Computed properties of Ni4B (R-3m)

Ni4B was modelled from Pt4B (R-3m; itself a constructed crystal) by replacing Pt by Au, then replacing Au by Ni.

Structure relaxed by r2SCAN in the program VASP. Also run on that structure: PBEsol+SOC (VASP). Relaxed separately: PBEsol (GPAW) and the machine-learned potential SevenNet-0.

Computing times, on virtual CPUs of a shared Intel Xeon server
Method | k-points | One run
r2SCAN (VASP) | 6×6×6 | not given
r2SCAN (GPAW) | 6×6×6 | 9.9 min on 8 CPUs
PBEsol (GPAW) | 6×6×6 | 4 min on 8 CPUs
PBEsol+SOC (VASP) | 6×6×6 | not given
MS-B86bl (VASP) | 6×6×6 | not given
SevenNet-0 | n/a | under 1 s on 1 CPU
PBEsol+DMFT (w2dynamics) | 10×10×10 | not given
One run is the wall time to compute the 10-atom cell from scratch, at fixed geometry with those k-points, plus any analysis of its bands, orbitals and charges, which differs between methods. DMFT's k-points and times are for primitive cells, which can have fewer atoms, and one run covers its bands and all the iterations of its loop.

r2SCAN tends to overstate a metal's moments. Bulk Ni4B was computed with parallel spins. At its relaxed geometry under PBEsol, one antiparallel start ends within 15 meV per magnetic atom, so the true order is left open. That test may not hold for r2SCAN, which finds much larger moments.

data_Ni4B
_symmetry_space_group_name_H-M 'R-3m'
_symmetry_Int_Tables_number 166
_cell_length_a 4.989
_cell_length_b 4.989
_cell_length_c 13.972
_cell_angle_alpha 90
_cell_angle_beta 90
_cell_angle_gamma 120
loop_
_atom_site_label
_atom_site_fract_x
_atom_site_fract_y
_atom_site_fract_z
B1 0 0 0.3332
Ni1 0 0 0.0859
Ni2 0.0008 0.5004 0.0948

Property | Method and value
Formation energy (eV/atom) | r2SCAN gives 0.003, PBEsol gives −0.025, SevenNet-0 gives −0.070
Spin moment per atom (μB) | r2SCAN gives 0.19, PBEsol gives 0.12, PBEsol+SOC gives 0.12
Volume per atom (Å³) | r2SCAN gives 10.04, PBEsol gives 9.93, SevenNet-0 gives 10.27
Bulk modulus (GPa) | SevenNet-0 gives 169

It has no band gap in r2SCAN. The hybrid HSE06 in the program VASP has no result, as it failed a test of convergence. Dynamical mean-field theory (PBEsol+DMFT in w2dynamics; U = 8.5 eV and J = 0.93 eV on Ni d) describes the paramagnet at 600 K. Such results depend on U and J. The paramagnet is a Fermi liquid. It has a mass enhancement of 2.2 and no large unscreened d moment.

At 0 K, SevenNet-0 finds no imaginary vibration in a supercell of 80 atoms.